Relaxed structures: P63/mmc CuScO2(11-22) on Fd-3m Ge(110)

1 cell of CuScO2(11-22) on 3 of Ge(110), with [1-100] along [001]; the film is strained by +1.7% and +1.5% in the plane and −1.3% along its normal. The learned potential PET-MAD placed the film on the substrate, for up to three pairs of terminations. DFT then relaxed up to 6 Å on each side of the interface, with the rest of the substrate held and the rest of the film rigid, and the same atoms of each slab alone.

The interface (24 Cu, 66 Ge, 6 H, 48 O and 24 Sc atoms), relaxed in r2SCAN+rVV10:
168
Lattice="0 5.658 0 -12.0024 0 0 0 0 53.76" pbc="T T F"
H -11.991 1.942 6.786
H -7.991 1.942 6.786
H -3.99 1.942 6.786
H -10.001 5.136 6.782
H -6 5.136 6.782
H -1.999 5.136 6.782
Ge -11.999 2.852 8.028
Ge -7.998 2.852 8.028
Ge -3.997 2.852 8.028
Ge -9.998 4.229 8.028
Ge -5.997 4.229 8.028
Ge -1.997 4.229 8.028
Ge -9.998 0.001 9.999
Ge -5.998 0.001 9.999
Ge -1.997 0.001 9.999
Ge -11.998 1.418 9.999
Ge -7.998 1.418 9.999
Ge -3.997 1.418 9.999
Ge -12.001 2.829 12.002
Ge -8 2.829 12.002
Ge -3.999 2.829 12.002
Ge -9.999 4.246 12.001
Ge -5.999 4.246 12.001
Ge -1.998 4.246 12.001
Ge -10.002 0 14.002
Ge -6.001 0 14.002
Ge -2 0 14.002
Ge -8.002 1.415 14.002
Ge -4.001 1.415 14.002
Ge 0 1.415 14.002
Ge -8.002 2.829 16.003
Ge -4.001 2.829 16.003
Ge 0 2.829 16.003
Ge -10.002 4.244 16.003
Ge -6.001 4.244 16.003
Ge -2 4.244 16.003
Ge -10.002 0 18.003
Ge -6.001 0 18.003
Ge -2 0 18.003
Ge -8.002 1.415 18.003
Ge -4.001 1.415 18.003
Ge 0 1.415 18.003
Ge -8.002 2.829 20.003
Ge -4.001 2.829 20.003
Ge 0 2.829 20.003
Ge -10.002 4.244 20.003
Ge -6.001 4.244 20.003
Ge -2 4.244 20.003
Ge -10.002 0 22.004
Ge -6.001 0 22.004
Ge -2 0 22.004
Ge -8.002 1.415 22.004
Ge -4.001 1.415 22.004
Ge 0 1.415 22.004
Ge -11.994 2.829 24.017
Ge -7.987 2.83 23.985
Ge -4 2.824 24.04
Ge -9.995 4.232 23.984
Ge -2.001 4.242 23.992
Ge -5.993 4.252 24.036
Ge -6.014 0.03 26.037
Ge -11.943 1.387 26.005
Ge -8.035 1.452 25.992
Ge -9.976 5.591 26.005
Ge -1.97 5.647 25.982
Ge -3.98 1.423 26.12
Ge -3.934 3.011 28.036
Ge -8.202 2.672 28.105
Ge -11.913 2.754 28.072
Ge -6.103 4.319 28.138
Ge -1.953 4.387 28.077
Ge -9.92 4.402 28.168
Cu -9.551 0.895 29.273
O -11.627 1.499 29.483
O -5.906 5.556 29.481
Sc -6.462 1.858 30.134
Sc -0.328 5.12 30.115
Cu -3.142 3.035 30.696
O -1.377 3.441 30.693
O -7.385 3.53 30.771
Cu -9.113 4.068 30.834
O -4.905 2.833 31.117
O -10.914 4.118 31.219
Sc -11.95 2.295 31.49
Sc -5.948 4.709 31.468
O -0.807 0.393 31.839
O -6.814 0.936 31.887
Cu -8.627 1.027 32.177
Cu -2.578 0.254 32.296
O -4.361 0.103 32.645
O -10.379 1.22 32.644
Sc -5.303 1.979 33.032
Sc -11.331 5.009 33.056
O -0.268 3.126 33.408
O -6.255 3.855 33.384
Cu -2.04 3.049 33.847
Cu -8.036 3.941 33.822
O -3.83 2.972 34.203
O -9.828 4.02 34.209
Sc -10.774 2.128 34.506
Sc -4.785 4.865 34.503
O -5.774 1.079 34.839
O -11.774 0.265 34.859
Cu -1.55 0.207 35.278
Cu -7.55 1.139 35.278
O -3.332 0.201 35.755
O -9.334 1.135 35.755
Sc -4.327 2.08 36.043
Sc -10.328 4.912 36.042
O -11.325 3.027 36.331
O -5.324 3.957 36.331
Cu -1.107 3.036 36.804
Cu -7.107 3.968 36.804
O -2.889 3.03 37.282
O -8.891 3.965 37.281
Sc -9.885 2.083 37.568
Sc -3.884 4.909 37.569
O -10.882 0.198 37.857
O -4.881 1.128 37.857
Cu -0.664 0.207 38.33
Cu -6.664 1.139 38.33
O -2.446 0.201 38.807
O -8.448 1.135 38.807
Sc -3.441 2.08 39.095
Sc -9.442 4.912 39.094
O -10.439 3.027 39.383
O -4.438 3.957 39.383
Cu -0.221 3.036 39.856
Cu -6.221 3.968 39.856
O -2.003 3.03 40.333
O -8.005 3.965 40.333
Sc -8.999 2.083 40.62
Sc -2.998 4.909 40.621
O -9.996 0.198 40.909
O -3.995 1.128 40.909
Cu -11.78 0.207 41.382
Cu -5.778 1.139 41.382
O -1.56 0.201 41.859
O -7.562 1.135 41.859
Sc -2.513 2.08 42.193
Sc -8.519 4.914 42.156
O -9.529 3.038 42.435
O -3.538 3.957 42.425
Cu -11.321 3.067 42.88
Cu -5.308 3.963 42.915
O -1.085 3.047 43.351
O -7.093 3.97 43.369
Sc -8.078 2.109 43.601
Sc -2.1 4.893 43.634
O -9.049 0.214 43.952
O -3.026 1.131 43.979
Cu -10.853 0.142 44.297
Cu -4.805 1.165 44.361
O -0.594 0.172 44.809
O -6.586 1.16 44.839
Sc -7.511 4.929 45.303
Sc -1.532 2.06 45.386
O -8.583 3.062 45.482
O -2.623 3.956 45.483
Cu -4.433 3.932 45.782
Cu -10.388 3.146 45.855
O -0.098 3.246 46.331
Cu -9.882 0.819 46.36
O -6.151 3.83 46.352
Sc -7.14 2.092 46.508
Sc -1.222 4.948 46.553
O -8.145 0.401 46.914
O -1.925 1.001 46.962

The strained slab of P63/mmc CuScO2(11-22) alone (24 Cu, 48 O and 24 Sc atoms), relaxed in r2SCAN+rVV10:
96
Lattice="0 5.658 0 -12.0024 0 0 0 0 30.72" pbc="T T F"
O -5.433 0.341 6.735
O -11.221 0.942 6.779
Sc -6.135 2.054 7.157
Sc -0.202 4.9 7.186
Cu -9.484 0.539 7.309
O -1.205 3.175 7.363
O -7.258 3.748 7.379
Cu -8.964 3.871 7.846
Cu -2.922 3.093 7.921
O -4.729 3.042 8.208
O -10.765 3.931 8.216
Sc -5.807 4.94 8.32
Sc -11.847 2.068 8.397
O -0.761 0.176 8.86
O -6.753 1.164 8.898
Cu -2.536 0.171 9.347
Cu -8.5 1.175 9.384
O -4.318 0.211 9.714
O -10.296 1.119 9.743
Sc -5.246 2.106 10.068
Sc -11.278 4.889 10.095
O -0.25 3.024 10.327
O -6.259 3.951 10.347
Cu -2.032 3.033 10.774
Cu -8.022 3.935 10.814
O -9.811 3.958 11.248
O -3.801 3.044 11.259
Sc -10.818 2.084 11.543
Sc -4.821 4.919 11.512
O -11.78 0.202 11.856
O -5.78 1.143 11.859
Cu -1.554 0.214 12.303
Cu -7.554 1.146 12.303
O -3.336 0.208 12.781
O -9.338 1.142 12.781
Sc -4.331 2.087 13.069
Sc -10.332 4.919 13.067
O -11.329 3.034 13.356
O -5.328 3.964 13.357
Cu -1.111 3.043 13.829
Cu -7.111 3.975 13.829
O -2.893 3.037 14.307
O -8.895 3.971 14.307
Sc -9.889 2.09 14.593
Sc -3.888 4.915 14.595
O -10.886 0.205 14.882
O -4.885 1.135 14.883
Cu -0.668 0.214 15.355
Cu -6.668 1.146 15.355
O -2.45 0.208 15.833
O -8.452 1.142 15.832
Sc -3.445 2.087 16.12
Sc -9.446 4.919 16.119
O -10.443 3.034 16.408
O -4.442 3.964 16.409
Cu -0.225 3.043 16.881
Cu -6.225 3.975 16.881
O -2.007 3.037 17.359
O -8.009 3.971 17.358
Sc -9.004 2.09 17.645
Sc -3.002 4.915 17.646
O -10 0.205 17.934
O -3.999 1.135 17.935
Cu -11.784 0.214 18.407
Cu -5.782 1.146 18.407
O -1.565 0.208 18.884
O -7.566 1.142 18.884
Sc -2.517 2.087 19.218
Sc -8.523 4.921 19.181
O -3.542 3.964 19.45
O -9.533 3.045 19.46
Cu -11.326 3.074 19.905
Cu -5.312 3.97 19.94
O -1.089 3.054 20.376
O -7.097 3.977 20.395
Sc -8.082 2.116 20.626
Sc -2.104 4.899 20.659
O -9.053 0.221 20.977
O -3.03 1.138 21.005
Cu -10.858 0.149 21.322
Cu -4.809 1.172 21.386
O -0.598 0.179 21.834
O -6.59 1.167 21.864
Sc -7.515 4.936 22.328
Sc -1.536 2.067 22.411
O -8.587 3.069 22.508
O -2.627 3.963 22.508
Cu -4.437 3.939 22.807
Cu -10.392 3.153 22.88
Cu -9.886 0.826 23.386
O -0.102 3.253 23.356
O -6.155 3.837 23.377
Sc -7.144 2.099 23.533
Sc -1.226 4.955 23.578
O -8.149 0.408 23.94
O -1.929 1.008 23.988

The interface (24 Cu, 66 Ge, 6 H, 48 O and 24 Sc atoms), relaxed in r2SCAN+rVV10:
168
Lattice="0 5.658 0 -12.0024 0 0 0 0 56" pbc="T T F"
H -11.991 1.942 7.454
H -7.991 1.942 7.454
H -3.99 1.942 7.454
H -10.001 5.136 7.45
H -6 5.136 7.45
H -1.999 5.136 7.45
Ge -11.999 2.852 8.696
Ge -7.998 2.852 8.696
Ge -3.997 2.852 8.696
Ge -9.998 4.229 8.696
Ge -5.997 4.229 8.696
Ge -1.997 4.229 8.696
Ge -9.998 0.001 10.668
Ge -5.998 0.001 10.668
Ge -1.997 0.001 10.668
Ge -11.998 1.418 10.667
Ge -7.998 1.418 10.667
Ge -3.997 1.418 10.667
Ge -12.001 2.829 12.67
Ge -8 2.829 12.67
Ge -3.999 2.829 12.67
Ge -9.999 4.246 12.669
Ge -5.999 4.246 12.669
Ge -1.998 4.246 12.669
Ge -10.002 0 14.67
Ge -6.001 0 14.67
Ge -2 0 14.67
Ge -8.002 1.415 14.67
Ge -4.001 1.415 14.67
Ge 0 1.415 14.67
Ge -8.002 2.829 16.671
Ge -4.001 2.829 16.671
Ge 0 2.829 16.671
Ge -10.002 4.244 16.671
Ge -6.001 4.244 16.671
Ge -2 4.244 16.671
Ge -10.002 0 18.671
Ge -6.001 0 18.671
Ge -2 0 18.671
Ge -8.002 1.415 18.671
Ge -4.001 1.415 18.671
Ge 0 1.415 18.671
Ge -8.002 2.829 20.672
Ge -4.001 2.829 20.672
Ge 0 2.829 20.672
Ge -10.002 4.244 20.672
Ge -6.001 4.244 20.672
Ge -2 4.244 20.672
Ge -10.002 0 22.672
Ge -6.001 0 22.672
Ge -2 0 22.672
Ge -8.002 1.415 22.672
Ge -4.001 1.415 22.672
Ge 0 1.415 22.672
Ge -0.026 2.887 24.616
Ge -2.041 4.233 24.648
Ge -7.956 2.81 24.703
Ge -4.003 2.797 24.691
Ge -9.97 4.236 24.677
Ge -5.973 4.267 24.71
Ge -0.117 1.429 26.531
Ge -10.057 0.171 26.573
Ge -7.924 1.413 26.743
Ge -3.951 1.46 26.748
Ge -2.021 5.589 26.701
Ge -5.903 5.623 26.775
Ge -10.238 4.134 28.288
Ge -7.921 3.226 28.449
Ge -1.934 3.899 28.55
Ge -11.957 2.436 28.748
Ge -5.702 4.312 28.871
Ge -3.945 2.531 29
O -8.529 2.584 30.063
O -10.608 4.815 30.105
Sc -9.824 1.084 30.236
Cu -0.489 4.891 30.563
Cu -6.647 5.395 30.621
O -2.169 5.078 31.223
O -8.363 0.087 31.303
Sc -3.272 1.153 31.545
Sc -9.216 3.866 31.574
O -10.263 2.011 31.943
O -4.243 2.863 32.039
Cu -0.032 2.014 32.338
Cu -6.001 2.982 32.39
O -1.812 2.06 32.666
O -7.797 2.953 32.789
Sc -2.789 3.96 32.901
Sc -8.741 1.06 33.107
O -3.771 0.165 33.282
O -9.771 4.831 33.372
Cu -5.536 0.135 33.756
Cu -11.546 4.866 33.825
O -1.319 4.9 34.242
O -7.299 0.125 34.26
Sc -2.304 1.116 34.545
Sc -8.294 3.905 34.585
O -9.27 2.028 34.891
O -3.246 2.989 34.853
Cu -5.027 2.991 35.305
Cu -11.043 2.03 35.35
O -0.811 2.049 35.778
O -6.812 2.983 35.778
Sc -7.807 1.102 36.064
Sc -1.806 3.928 36.066
O -2.802 0.147 36.354
O -8.804 4.875 36.353
Cu -4.586 0.158 36.826
Cu -10.588 4.884 36.826
O -6.37 0.154 37.303
O -0.368 4.878 37.304
Sc -1.363 1.099 37.592
Sc -7.364 3.931 37.59
O -8.361 2.046 37.879
O -2.359 2.976 37.88
Cu -10.145 2.055 38.352
Cu -4.143 2.987 38.352
O -11.928 2.049 38.83
O -5.926 2.983 38.83
Sc -6.921 1.102 39.116
Sc -0.92 3.928 39.117
O -1.916 0.147 39.406
O -7.918 4.875 39.405
Cu -3.7 0.158 39.878
Cu -9.702 4.884 39.878
O -5.484 0.154 40.355
O -11.485 4.878 40.355
Sc -0.477 1.099 40.643
Sc -6.478 3.931 40.642
O -7.475 2.046 40.931
O -1.473 2.976 40.932
Cu -9.259 2.055 41.404
Cu -3.257 2.987 41.404
O -11.042 2.049 41.882
O -5.04 2.983 41.881
Sc -6.035 1.102 42.168
Sc -0.034 3.928 42.169
O -1.03 0.147 42.457
O -7.032 4.875 42.457
Cu -2.814 0.123 42.894
Cu -8.804 4.865 42.913
O -4.59 0.137 43.377
O -10.581 4.873 43.36
Sc -5.598 3.932 43.633
Sc -11.509 1.083 43.719
O -6.523 2.043 43.981
O -0.55 2.979 43.979
Cu -2.335 3.026 44.365
Cu -8.304 2.074 44.457
O -10.096 2.052 44.867
O -4.087 2.976 44.862
Sc -11.034 3.916 45.17
Sc -5.051 1.088 45.303
O -0.086 0.14 45.5
O -6.071 4.873 45.502
Cu -1.885 0.006 45.85
Cu -7.865 4.776 45.888
Cu -1.206 2.208 46.345
O -3.622 5.624 46.339
O -9.625 4.868 46.358
Sc -4.663 3.911 46.539
O -5.615 2.199 46.931
Sc -10.457 1.104 46.951
O -11.63 2.978 47.002
Cu -7.407 2.277 47.255
O -9.102 2.325 47.858
Sc -10.276 3.98 48.095
O -10.924 0.058 48.509

The strained slab of P63/mmc CuScO2(11-22) alone (24 Cu, 48 O and 24 Sc atoms), relaxed in r2SCAN+rVV10:
96
Lattice="0 5.658 0 -12.0024 0 0 0 0 32" pbc="T T F"
O -8.952 2.915 6.604
Sc -9.564 1.164 7.022
O -10.753 5.195 7.273
Cu -0.452 5.126 7.837
O -8.207 0.163 8.101
Sc -9.398 3.957 8.168
O -2.235 5.046 8.184
Sc -3.165 1.102 8.575
O -10.211 2.058 8.774
O -4.213 2.809 8.793
Cu -6.614 5.091 8.759
Cu -11.964 1.958 9.256
Cu -5.948 2.872 9.264
O -1.758 2.059 9.616
O -7.735 2.982 9.617
Sc -2.779 3.939 9.813
Sc -8.791 1.109 9.942
O -9.738 4.907 10.248
O -3.74 0.172 10.261
Cu -11.527 4.929 10.659
Cu -5.49 0.199 10.758
O -7.27 0.169 11.15
O -1.305 4.893 11.132
Sc -8.318 3.934 11.4
Sc -2.23 1.121 11.48
O -3.246 2.987 11.743
O -9.252 2.067 11.757
Cu -11.027 2.051 12.208
Cu -5.019 2.981 12.216
O -0.798 2.071 12.662
O -6.8 3.005 12.662
Sc -7.794 1.124 12.949
Sc -1.793 3.949 12.95
O -2.79 0.169 13.238
O -8.791 4.897 13.238
Cu -4.573 0.18 13.711
Cu -10.575 4.906 13.711
O -6.357 0.176 14.188
O -0.355 4.9 14.188
Sc -1.35 1.12 14.476
Sc -7.351 3.953 14.475
O -8.348 2.068 14.764
O -2.347 2.998 14.764
Cu -10.132 2.077 15.236
Cu -4.13 3.009 15.237
O -11.915 2.071 15.714
O -5.914 3.005 15.714
Sc -6.909 1.124 16.001
Sc -0.907 3.949 16.002
O -1.904 0.169 16.29
O -7.905 4.897 16.29
Cu -3.687 0.18 16.763
Cu -9.689 4.906 16.762
O -5.471 0.176 17.24
O -11.472 4.9 17.24
Sc -0.464 1.12 17.528
Sc -6.465 3.953 17.526
O -7.462 2.068 17.816
O -1.461 2.998 17.816
Cu -9.246 2.077 18.288
Cu -3.244 3.009 18.289
O -11.029 2.071 18.766
O -5.028 3.005 18.766
Sc -6.022 1.124 19.052
Sc -0.021 3.949 19.054
O -1.018 0.169 19.342
O -7.019 4.897 19.341
Cu -2.802 0.145 19.779
Cu -8.792 4.886 19.798
O -10.568 4.895 20.244
O -4.577 0.159 20.262
Sc -5.586 3.953 20.517
Sc -11.497 1.105 20.604
O -6.51 2.065 20.866
O -0.537 3.001 20.864
Cu -2.322 3.048 21.249
Cu -8.292 2.096 21.342
O -4.075 2.998 21.747
O -10.083 2.074 21.752
Sc -11.021 3.938 22.055
Sc -5.039 1.11 22.188
O -0.074 0.162 22.385
O -6.059 4.895 22.386
Cu -1.872 0.028 22.735
Cu -7.852 4.798 22.773
Cu -1.194 2.229 23.23
O -9.612 4.889 23.243
O -3.61 5.646 23.223
Sc -4.65 3.933 23.424
Sc -10.444 1.125 23.835
O -5.602 2.221 23.816
O -11.617 3 23.887
Cu -7.395 2.299 24.14
O -9.089 2.347 24.743
Sc -10.264 4.002 24.98
O -10.911 0.079 25.393

The interface (24 Cu, 66 Ge, 6 H, 48 O and 24 Sc atoms), relaxed in r2SCAN+rVV10:
168
Lattice="0 5.658 0 -12.0024 0 0 0 0 56" pbc="T T F"
H -11.991 1.942 7.442
H -7.991 1.942 7.442
H -3.99 1.942 7.442
H -10.001 5.136 7.439
H -6 5.136 7.439
H -1.999 5.136 7.439
Ge -11.999 2.852 8.684
Ge -7.998 2.852 8.684
Ge -3.997 2.852 8.684
Ge -9.998 4.229 8.684
Ge -5.997 4.229 8.684
Ge -1.997 4.229 8.684
Ge -9.998 0.001 10.656
Ge -5.998 0.001 10.656
Ge -1.997 0.001 10.656
Ge -11.998 1.418 10.655
Ge -7.998 1.418 10.655
Ge -3.997 1.418 10.655
Ge -12.001 2.829 12.658
Ge -8 2.829 12.658
Ge -3.999 2.829 12.658
Ge -9.999 4.246 12.658
Ge -5.999 4.246 12.658
Ge -1.998 4.246 12.658
Ge -10.002 0 14.659
Ge -6.001 0 14.659
Ge -2 0 14.659
Ge -8.002 1.415 14.659
Ge -4.001 1.415 14.659
Ge 0 1.415 14.659
Ge -8.002 2.829 16.659
Ge -4.001 2.829 16.659
Ge 0 2.829 16.659
Ge -10.002 4.244 16.659
Ge -6.001 4.244 16.659
Ge -2 4.244 16.659
Ge -10.002 0 18.659
Ge -6.001 0 18.659
Ge -2 0 18.659
Ge -8.002 1.415 18.659
Ge -4.001 1.415 18.659
Ge 0 1.415 18.659
Ge -8.002 2.829 20.66
Ge -4.001 2.829 20.66
Ge 0 2.829 20.66
Ge -10.002 4.244 20.66
Ge -6.001 4.244 20.66
Ge -2 4.244 20.66
Ge -10.002 0 22.66
Ge -6.001 0 22.66
Ge -2 0 22.66
Ge -8.002 1.415 22.66
Ge -4.001 1.415 22.66
Ge 0 1.415 22.66
Ge -3.998 2.834 24.639
Ge -6.01 4.234 24.649
Ge -11.993 2.816 24.684
Ge -8.014 2.82 24.691
Ge -10.006 4.245 24.655
Ge -1.99 4.241 24.671
Ge -4.002 1.391 26.595
Ge -11.969 1.412 26.728
Ge -8.011 1.375 26.684
Ge -10.002 5.575 26.705
Ge -6.02 5.623 26.677
Ge -1.965 5.65 26.69
Ge -4.024 2.996 28.456
Ge -0.032 2.871 28.726
Ge -7.981 2.756 28.754
Ge -10.044 4.306 28.834
Ge -6.031 4.349 28.778
Ge -1.954 4.507 28.869
Cu -5.755 0.732 29.92
O -4.128 1.791 29.87
O -7.648 1.596 30.237
Sc -2.569 2.488 30.911
Sc -8.389 5.256 30.878
O -9.35 3.579 31.501
Cu -5.167 4.455 31.543
Cu -11.129 3.365 31.635
O -3.402 4.113 31.573
O -0.906 3.28 32.016
O -6.933 4.323 31.994
Sc -7.901 2.467 32.264
Sc -1.905 5.066 32.438
O -8.787 0.579 32.62
O -2.745 1.318 32.583
Cu -10.547 0.504 33.113
Cu -4.547 1.305 33.055
O -0.328 0.428 33.5
O -6.328 1.439 33.462
Sc -1.253 2.299 33.828
Sc -7.309 5.23 33.838
O -8.243 3.335 34.186
O -2.243 4.187 34.238
Cu -10.018 3.303 34.623
Cu -4.027 4.245 34.668
O -11.804 3.272 35.032
O -5.818 4.27 35.023
Sc -6.758 2.374 35.309
Sc -0.74 5.165 35.358
O -1.751 1.378 35.649
O -7.757 0.509 35.654
Cu -9.529 0.48 36.094
Cu -3.527 1.412 36.094
O -11.312 0.474 36.572
O -5.311 1.409 36.572
Sc -0.304 2.353 36.859
Sc -6.305 5.185 36.858
O -7.302 3.3 37.147
O -1.301 4.231 37.148
Cu -9.086 3.309 37.62
Cu -3.084 4.241 37.62
O -10.869 3.303 38.098
O -4.868 4.238 38.097
Sc -5.862 2.356 38.384
Sc -11.863 5.182 38.386
O -6.859 0.471 38.673
O -0.858 1.401 38.674
Cu -8.643 0.48 39.146
Cu -2.641 1.412 39.146
O -10.426 0.474 39.623
O -4.425 1.409 39.623
Sc -11.42 2.353 39.911
Sc -5.419 5.185 39.91
O -6.416 3.3 40.199
O -0.415 4.231 40.2
Cu -8.2 3.309 40.672
Cu -2.198 4.241 40.672
O -9.983 3.303 41.149
O -3.982 4.238 41.149
Sc -4.976 2.356 41.436
Sc -10.977 5.182 41.437
O -5.973 0.471 41.725
O -11.974 1.401 41.725
Cu -7.757 0.48 42.198
Cu -1.755 1.412 42.198
O -9.54 0.474 42.675
O -3.539 1.409 42.675
Sc -10.535 2.353 42.926
Sc -4.5 5.188 42.994
O -5.483 3.303 43.255
O -11.499 4.234 43.257
Cu -7.263 3.323 43.653
Cu -1.276 4.221 43.726
O -9.044 3.343 44.099
O -3.053 4.23 44.174
Sc -4.038 2.359 44.439
Sc -10.095 5.204 44.505
O -4.977 0.478 44.793
O -10.977 1.431 44.798
Cu -0.763 1.469 45.169
Cu -6.747 0.538 45.29
O -8.578 0.473 45.675
O -2.521 1.401 45.655
Sc -9.383 2.415 45.835
Sc -3.475 5.178 46.122
O -4.487 3.291 46.315
O -10.463 4.186 46.342
Cu -0.288 4.11 46.591
Cu -6.255 3.062 46.739
O -8.027 3.142 47.058
O -2.027 4.059 47.102
Sc -3.072 2.344 47.335
Sc -8.603 4.989 47.405
O -4.021 0.634 47.749
Cu -5.831 0.503 48.043
O -7.511 0.243 48.574

The strained slab of P63/mmc CuScO2(11-22) alone (24 Cu, 48 O and 24 Sc atoms), relaxed in r2SCAN+rVV10:
96
Lattice="0 5.658 0 -12.0024 0 0 0 0 32" pbc="T T F"
O -3.767 1.611 6.583
Cu -5.455 1.383 7.114
O -7.257 1.234 7.423
Sc -2.717 2.545 7.763
Sc -8.221 5.199 7.826
O -9.265 3.482 8.063
O -3.28 4.4 8.103
Cu -11.01 3.43 8.548
Cu -5.036 4.471 8.475
O -0.833 3.352 8.802
O -6.811 4.257 8.855
Sc -7.811 2.361 9.031
Sc -1.915 5.117 9.323
O -8.772 0.483 9.51
O -2.718 1.4 9.49
Cu -4.547 1.333 9.866
Cu -10.526 0.404 9.997
O -0.311 0.435 10.351
O -6.316 1.393 10.369
Sc -1.185 2.33 10.636
Sc -7.268 5.184 10.722
O -8.239 3.305 10.987
O -2.247 4.18 11.06
Cu -10.013 3.314 11.425
Cu -4.027 4.221 11.502
O -11.788 3.298 11.894
O -5.808 4.235 11.898
Sc -6.787 2.35 12.162
Sc -0.752 5.179 12.223
O -7.759 0.476 12.515
O -1.746 1.396 12.478
Cu -9.53 0.475 12.95
Cu -3.528 1.407 12.95
O -11.313 0.469 13.427
O -5.312 1.403 13.427
Sc -0.305 2.348 13.715
Sc -6.306 5.18 13.714
O -7.303 3.295 14.003
O -1.302 4.225 14.003
Cu -9.087 3.304 14.476
Cu -3.085 4.236 14.476
O -10.87 3.298 14.953
O -4.869 4.232 14.953
Sc -5.863 2.351 15.24
Sc -11.864 5.177 15.241
O -6.86 0.466 15.529
O -0.859 1.396 15.529
Cu -8.644 0.475 16.002
Cu -2.642 1.407 16.002
O -10.427 0.469 16.479
O -4.426 1.403 16.479
Sc -11.421 2.348 16.767
Sc -5.42 5.18 16.765
O -6.417 3.295 17.055
O -0.416 4.225 17.055
Cu -8.201 3.304 17.527
Cu -2.199 4.236 17.528
O -9.984 3.298 18.005
O -3.983 4.232 18.005
Sc -4.977 2.351 18.291
Sc -10.978 5.177 18.293
O -5.974 0.466 18.581
O -11.975 1.396 18.581
Cu -7.758 0.475 19.053
Cu -1.756 1.407 19.054
O -9.541 0.469 19.531
O -3.54 1.403 19.531
Sc -10.536 2.347 19.782
Sc -4.5 5.183 19.849
O -5.484 3.298 20.11
O -11.5 4.229 20.113
Cu -7.264 3.317 20.508
Cu -1.277 4.216 20.582
O -9.045 3.338 20.955
O -3.054 4.225 21.029
Sc -4.038 2.354 21.295
Sc -10.096 5.199 21.36
O -4.978 0.473 21.649
O -10.978 1.426 21.654
Cu -0.764 1.464 22.025
Cu -6.748 0.533 22.145
O -8.579 0.468 22.53
O -2.522 1.395 22.511
Sc -9.383 2.41 22.69
Sc -3.476 5.173 22.978
O -4.488 3.285 23.17
O -10.464 4.181 23.197
Cu -0.289 4.104 23.446
Cu -6.256 3.056 23.594
O -8.028 3.137 23.913
O -2.028 4.054 23.957
Sc -3.073 2.339 24.191
Sc -8.604 4.984 24.26
O -4.022 0.629 24.604
Cu -5.832 0.498 24.898
O -7.512 0.238 25.43
